Relaxed structures: Fm-3m Ag(110) on R-3m LaSb5O12(10-14)

6 cells of Ag(110) on 1 of LaSb5O12(10-14), with [1-1-1] along [1-210]; the film is strained by +3.0% and +0.3% in the plane and −1.0% along its normal. The learned potential PET-MAD placed the film on the substrate, for up to three pairs of terminations. DFT then relaxed up to 6 Å on each side of the interface, with the rest of the substrate held and the rest of the film rigid, and the same atoms of each slab alone.

The interface (Ag48La6O72Sb30), relaxed in r2SCAN+rVV10:
156
Lattice="7.285 0 0 0 10.0328 0 0 0 46.08" pbc="T T F"
O 6.77 6.853 6.774
Sb 1.395 6.345 7.058
O 0.045 0.133 7.676
Sb 0.007 2.056 7.743
O 6.149 7.578 7.86
O 1.693 7.929 8.108
O 1.347 5.138 8.647
O 1.456 2.24 9.049
O 5.78 2.18 9.005
O 5.606 5.07 9.044
Sb 0.101 8.704 8.973
La 3.761 3.837 9.254
O 3.626 1.197 10.008
O 5.926 9.453 10.145
Sb 7.187 5.265 10.153
O 1.364 9.505 10.281
O 0.037 7.252 10.359
Sb 5.441 1.246 10.743
Sb 1.82 1.316 10.783
O 3.579 5.37 11.148
Sb 3.642 7.369 11.149
O 4.994 3.119 11.333
O 2.269 3.16 11.334
O 7.256 1.448 11.495
O 5.054 0.375 12.48
O 2.187 0.461 12.538
Sb 3.637 3.921 12.531
O 5.095 7.429 12.48
O 2.218 7.477 12.508
La 0.008 8.916 12.461
O 0 6.421 13.48
O 2.272 4.724 13.684
O 5.013 4.724 13.684
Sb 3.642 0.519 13.887
O 3.642 2.501 13.886
Sb 1.821 6.568 14.229
Sb 5.464 6.568 14.229
O 0 0.602 14.572
Sb 0 2.583 14.57
O 1.371 8.411 14.774
O 5.914 8.411 14.774
O 3.642 6.715 14.977
O 1.438 2.691 15.929
O 5.847 2.691 15.929
La 3.642 4.196 15.948
Sb 0 9.213 15.948
O 1.438 5.702 15.967
O 5.847 5.702 15.967
O 3.642 1.678 16.918
O 1.371 10.014 17.122
O 5.914 10.014 17.122
Sb 0 5.809 17.326
O 0 7.791 17.324
Sb 1.821 1.825 17.667
Sb 5.464 1.825 17.667
O 3.642 5.891 18.01
Sb 3.642 7.873 18.009
O 2.272 3.668 18.212
O 5.013 3.668 18.212
O 0 1.972 18.416
O 2.204 0.959 19.405
O 5.081 0.959 19.405
Sb 3.642 4.47 19.386
O 2.204 7.98 19.367
O 5.081 7.98 19.367
La 0 9.486 19.386
O 0 6.968 20.357
O 2.272 5.271 20.56
O 5.013 5.271 20.56
Sb 3.642 1.066 20.764
O 3.642 3.048 20.763
Sb 1.821 7.114 21.105
Sb 5.464 7.114 21.105
O 0 1.149 21.448
Sb 0 3.13 21.447
O 1.371 8.958 21.65
O 5.914 8.958 21.65
O 3.642 7.261 21.854
O 1.429 3.262 22.804
O 5.857 3.26 22.827
O 1.435 6.231 22.841
Sb 0.002 9.764 22.8
La 3.645 4.771 22.897
O 5.842 6.274 22.868
O 3.62 2.203 23.8
O 5.939 0.531 23.957
O 1.374 0.552 23.98
Sb 0.013 6.353 24.184
O 0.106 8.338 24.196
Sb 1.801 2.407 24.539
Sb 5.444 2.37 24.55
O 2.212 4.216 25.127
O 4.879 4.178 25.115
O 3.504 6.444 25.127
Sb 3.513 8.424 25.128
O 7.264 2.475 25.302
La 0.15 10 26.105
O 5.107 1.318 26.202
O 5.253 8.479 26.207
O 2.155 1.541 26.298
Sb 3.52 4.95 26.452
O 2.19 8.76 26.533
O 5.149 5.637 27.373
Sb 3.686 1.401 27.538
O 3.876 3.336 27.638
Sb 5.94 7.366 27.69
O 2.301 5.538 27.793
O 4.65 8.059 28.931
Ag 2.401 8.513 28.941
Ag 0.713 6.312 29.327
Ag 2.442 3.636 29.401
Ag 5.417 0.098 29.47
Ag 0.394 1.646 29.47
Ag 5.326 4.757 29.49
Ag 2.808 0.852 30.71
Ag 0.456 9.124 30.773
Ag 5.231 2.412 30.9
Ag 2.991 5.923 30.869
Ag 5.455 7.363 30.943
Ag 0.312 4.082 30.963
Ag 2.889 8.396 32.117
Ag 2.825 3.301 32.194
Ag 0.525 6.64 32.218
Ag 0.426 1.587 32.296
Ag 5.257 4.917 32.287
Ag 5.277 9.962 32.26
Ag 2.875 0.786 33.628
Ag 5.277 2.446 33.695
Ag 0.445 4.119 33.736
Ag 2.869 5.82 33.682
Ag 5.288 7.469 33.684
Ag 0.442 9.132 33.673
Ag 0.443 1.616 35.104
Ag 2.871 3.288 35.104
Ag 5.299 4.96 35.104
Ag 0.443 6.633 35.104
Ag 2.871 8.305 35.104
Ag 5.299 9.977 35.104
Ag 2.876 0.783 36.505
Ag 5.305 2.455 36.505
Ag 0.448 4.127 36.505
Ag 2.876 5.799 36.505
Ag 5.305 7.471 36.505
Ag 0.448 9.143 36.505
Ag 0.446 1.618 37.999
Ag 2.874 3.29 37.999
Ag 5.302 4.962 37.999
Ag 0.446 6.634 37.999
Ag 2.874 8.306 37.999
Ag 5.302 9.978 37.999
Ag 2.872 0.782 39.284
Ag 5.301 2.454 39.284
Ag 0.444 4.126 39.284
Ag 2.872 5.798 39.284
Ag 5.301 7.47 39.284
Ag 0.444 9.142 39.284

The strained slab of Fm-3m Ag(110) alone (Ag48), relaxed in r2SCAN+rVV10:
48
Lattice="7.285 0 0 0 10.0328 0 0 0 23.04" pbc="T T F"
Ag 0.426 1.649 6.622
Ag 2.856 3.32 6.621
Ag 5.287 4.994 6.625
Ag 0.433 6.662 6.623
Ag 2.862 8.331 6.623
Ag 5.29 10.011 6.624
Ag 2.859 0.81 7.904
Ag 5.286 2.485 7.906
Ag 0.432 4.155 7.909
Ag 2.86 5.825 7.907
Ag 5.292 7.502 7.907
Ag 0.436 9.171 7.901
Ag 0.434 1.645 9.407
Ag 2.862 3.318 9.406
Ag 5.29 4.992 9.408
Ag 0.434 6.664 9.406
Ag 2.862 8.335 9.407
Ag 5.29 10.008 9.407
Ag 2.862 0.809 10.8
Ag 5.291 2.482 10.8
Ag 0.433 4.153 10.8
Ag 2.861 5.825 10.8
Ag 5.289 7.498 10.8
Ag 0.432 9.17 10.799
Ag 0.433 1.645 12.239
Ag 2.861 3.317 12.239
Ag 5.29 4.989 12.239
Ag 0.433 6.661 12.239
Ag 2.861 8.333 12.239
Ag 5.29 10.005 12.239
Ag 2.866 0.811 13.64
Ag 5.295 2.483 13.64
Ag 0.438 4.155 13.64
Ag 2.866 5.828 13.64
Ag 5.295 7.5 13.64
Ag 0.438 9.172 13.64
Ag 0.436 1.646 15.134
Ag 2.864 3.318 15.134
Ag 5.292 4.99 15.134
Ag 0.436 6.662 15.134
Ag 2.864 8.335 15.134
Ag 5.292 10.007 15.134
Ag 2.862 0.81 16.419
Ag 5.291 2.482 16.419
Ag 0.434 4.154 16.419
Ag 2.862 5.827 16.419
Ag 5.291 7.499 16.419
Ag 0.434 9.171 16.419
